Relaxed crystal structures

YAlB4 (Cmmm), relaxed in r2SCAN:
{"group": "Cmmm", "cell": {"a": 7.338, "b": 9.367, "c": 3.561}, "sites": [["Y", "4i", 0, 0.3004, 0], ["Al", "4g", 0.1797, 0, 0], ["B", "4h", 0.3779, 0, 0.5], ["B", "8q", 0.2221, 0.1593, 0.5], ["B", "4j", 0, 0.0917, 0.5]]}

LiYB4 (Cmmm), relaxed in r2SCAN:
{"group": "Cmmm", "cell": {"a": 7.246, "b": 9.351, "c": 3.614}, "sites": [["Y", "4i", 0, 0.3027, 0], ["Li", "4g", 0.17, 0, 0], ["B", "4h", 0.3767, 0, 0.5], ["B", "8q", 0.2219, 0.1592, 0.5], ["B", "4j", 0, 0.0912, 0.5]]}

LiY2AlB8 (Amm2), relaxed in r2SCAN:
{"group": "Amm2", "cell": {"a": 3.521, "b": 9.401, "c": 7.328}, "sites": [["Y", "4d", 0, 0.3018, 0], ["Al", "2a", 0, 0, 0.1695], ["Li", "2a", 0, 0, 0.8225], ["B", "2b", 0.5, 0, 0.379], ["B", "2b", 0.5, 0, 0.6235], ["B", "4e", 0.5, 0.1604, 0.2208], ["B", "4e", 0.5, 0.1577, 0.7764], ["B", "4e", 0.5, 0.0911, -0.0029]]}

LiY2AlB8 (Amm2), relaxed in PBEsol:
{"group": "Amm2", "cell": {"a": 3.483, "b": 9.349, "c": 7.293}, "sites": [["Y", "4d", 0, 0.3019, 0], ["Al", "2a", 0, 0, 0.1697], ["Li", "2a", 0, 0, 0.8226], ["B", "2b", 0.5, 0, 0.3791], ["B", "2b", 0.5, 0, 0.6235], ["B", "4e", 0.5, 0.1603, 0.2215], ["B", "4e", 0.5, 0.1576, 0.7758], ["B", "4e", 0.5, 0.0915, -0.0029]]}

NaYB8 (Cmmm), relaxed in r2SCAN:
{"group": "Cmmm", "cell": {"a": 9.967, "b": 10.066, "c": 4.054}, "sites": [["Y", "4g", 0.3138, 0, 0], ["Na", "4i", 0, 0.1808, 0], ["B", "8m", 0.25, 0.25, 0.2051], ["B", "4h", 0.0873, 0, 0.5], ["B", "4j", 0, 0.4158, 0.5], ["B", "8q", 0.1432, 0.3183, 0.5], ["B", "8q", 0.178, 0.1447, 0.5]]}

YMgAlB6 (Pmma), relaxed in r2SCAN:
{"group": "Pmma", "cell": {"a": 6.045, "b": 3.501, "c": 8.442}, "sites": [["Y", "2e", 0.25, 0, 0.6368], ["Mg", "2a", 0, 0, 0], ["Al", "2e", 0.25, 0, 0.2799], ["B", "2f", 0.25, 0.5, 0.0933], ["B", "2f", 0.25, 0.5, 0.8819], ["B", "4j", 0.0113, 0.5, 0.2108], ["B", "4j", 0.0911, 0.5, 0.4175]]}

LiYAlB6 (Pmma), relaxed in r2SCAN:
{"group": "Pmma", "cell": {"a": 6.01, "b": 3.463, "c": 8.363}, "sites": [["Y", "2e", 0.25, 0, 0.6395], ["Li", "2a", 0, 0, 0], ["Al", "2e", 0.25, 0, 0.2679], ["B", "2f", 0.25, 0.5, 0.0889], ["B", "2f", 0.25, 0.5, 0.8833], ["B", "4j", 0.0121, 0.5, 0.2069], ["B", "4j", 0.0913, 0.5, 0.417]]}

YPd3O4 (Pm-3n), relaxed in PBEsol:
{"group": "Pm-3n", "cell": {"a": 5.774}, "sites": [["Y", "2a", 0, 0, 0], ["Pd", "6c", 0.25, 0, 0.5], ["O", "8e", 0.25, 0.25, 0.25]]}

LiY2Mg2AlB12 (Pmm2), relaxed in r2SCAN:
{"group": "Pmm2", "cell": {"a": 6.041, "b": 3.518, "c": 8.408}, "sites": [["Y", "1a", 0, 0, 0.637], ["Y", "1c", 0.5, 0, 0.3633], ["Al", "1a", 0, 0, 0.2767], ["Li", "1c", 0.5, 0, 0.7201], ["Mg", "2e", 0.2535, 0, -0.0099], ["B", "1b", 0, 0.5, 0.0894], ["B", "1b", 0, 0.5, 0.8785], ["B", "1d", 0.5, 0.5, 0.9034], ["B", "1d", 0.5, 0.5, 0.1148], ["B", "2f", 0.238, 0.5, 0.2077], ["B", "2f", 0.1607, 0.5, 0.4168], ["B", "2f", 0.264, 0.5, 0.7865], ["B", "2f", 0.3432, 0.5, 0.5819]]}

LiY2Mg2AlB12 (Pmc21), relaxed in r2SCAN:
{"group": "Pmc2_1", "cell": {"a": 3.51, "b": 8.974, "c": 11.322}, "sites": [["Y", "2a", 0, 0.5696, 0.086], ["Y", "2a", 0, 0.9279, 0.9146], ["Mg", "2a", 0, 0.2027, 0.1291], ["Mg", "2a", 0, 0.3123, 0.8755], ["Al", "2a", 0, 0.8918, 0.1828], ["Li", "2a", 0, 0.608, 0.8184], ["B", "2b", 0.5, 0.8026, 0.0663], ["B", "2b", 0.5, 0.6958, 0.9334], ["B", "2b", 0.5, 0.0077, 0.0815], ["B", "2b", 0.5, 0.4944, 0.9185], ["B", "2b", 0.5, 0.0488, 0.2375], ["B", "2b", 0.5, 0.4546, 0.7648], ["B", "2b", 0.5, 0.8787, 0.3198], ["B", "2b", 0.5, 0.6211, 0.683], ["B", "2b", 0.5, 0.2321, 0.2866], ["B", "2b", 0.5, 0.2715, 0.7161], ["B", "2b", 0.5, 0.8474, 0.4743], ["B", "2b", 0.5, 0.6512, 0.5271]]}

LiY2Mg2AlB12 (Pnma), relaxed in r2SCAN:
{"group": "Pbnm", "cell": {"a": 8.957, "b": 11.307, "c": 7.057}, "sites": [["Y", "4c", 0.8188, 0.0851, 0.25], ["Y", "4c", 0.1767, 0.9136, 0.25], ["Mg", "4c", 0.4508, 0.1281, 0.25], ["Mg", "4c", 0.5604, 0.8743, 0.25], ["Al", "4c", 0.1415, 0.1818, 0.25], ["Li", "4c", 0.8574, 0.8174, 0.25], ["B", "8d", 0.0533, 0.0665, 0.0024], ["B", "8d", 0.2567, 0.0814, 0.0047], ["B", "8d", 0.2971, 0.2364, 0.0031], ["B", "8d", 0.1289, 0.3185, 0.0048], ["B", "8d", 0.4803, 0.2852, 0.9969], ["B", "8d", 0.0982, 0.4737, 0.0032]]}
